Relaxed point defects in SrIn2As2 (P63/mmc)

Each is one defect in a periodic cell, named by the atoms that it adds and removes. Nearby atoms may have rearranged, and its site needn't be the most stable one. Unless it was free, the lattice is the bulk crystal's, which may come from another functional.

One interstitial As atom (As29In28Sr14, charge -2, atomic moments summing to 0.5 μB), loosely relaxed in r2SCAN:
71
Lattice="-8.5026 7.3634 0 -10.6282 -3.6817 0 -2.1256 3.6817 18.2195" pbc="T T T"
Sr -8.445 0.044 0.01
Sr -10.576 3.722 0.036
As -6.253 -1.15 1.811
As -10.644 -1.17 1.854
As -16.957 2.436 1.851
As -4.178 2.513 1.92
As -12.712 2.508 1.999
As -8.466 2.482 1.973
As -10.549 6.181 1.977
In -16.976 4.947 2.978
In -10.594 1.225 3.138
In -14.866 1.278 3.139
In -6.295 1.265 3.118
In -2.069 1.281 3.153
In -12.735 4.997 3.166
In -8.426 4.969 3.151
As -15.76 5.649 5.398
In -17.991 4.362 5.639
In -10.678 1.117 5.94
In -6.473 1.051 5.917
In -14.938 1.223 5.951
In -2.241 1.216 5.965
In -8.469 4.848 5.954
In -12.83 4.925 5.979
As -8.545 2.349 7.073
As -12.775 2.434 7.067
As -4.355 2.44 7.095
As -10.57 6.098 7.086
As -10.825 -1.23 7.248
As -6.394 6.007 7.246
As -14.563 6.229 7.593
Sr -8.505 -0.079 9.002
Sr -10.637 3.656 9.02
Sr -12.84 0.026 9.098
Sr -14.878 3.645 9.087
Sr -6.417 3.576 9.095
Sr -8.485 7.338 9.114
Sr -12.557 7.439 9.228
As -14.887 1.22 11.117
As -10.601 1.216 11.056
As -6.363 1.195 11.105
As -16.989 4.902 11.096
As -12.708 4.882 11.09
As -8.504 4.879 11.087
As -10.56 8.618 11.175
In -14.834 6.103 12.235
In -6.38 6.128 12.249
In -12.703 2.435 12.253
In -8.479 2.428 12.259
In -4.243 2.447 12.277
In -10.592 6.109 12.276
In -19.061 6.167 12.284
In -12.678 2.487 15.045
In -14.808 6.156 15.029
In -6.33 6.168 15.036
In -8.439 2.466 15.052
In -4.192 2.476 15.055
In -19.068 6.184 15.068
In -10.564 6.16 15.057
As -10.575 1.269 16.24
As -16.957 4.944 16.207
As -12.697 4.942 16.222
As -8.449 4.922 16.209
As -4.196 4.95 16.19
As -14.82 8.602 16.217
As -10.576 8.614 16.219
Sr -12.708 0.032 18.194
Sr -6.264 3.741 18.18
Sr -14.85 3.757 18.183
Sr -16.937 7.401 18.217
Sr -8.453 7.354 18.194
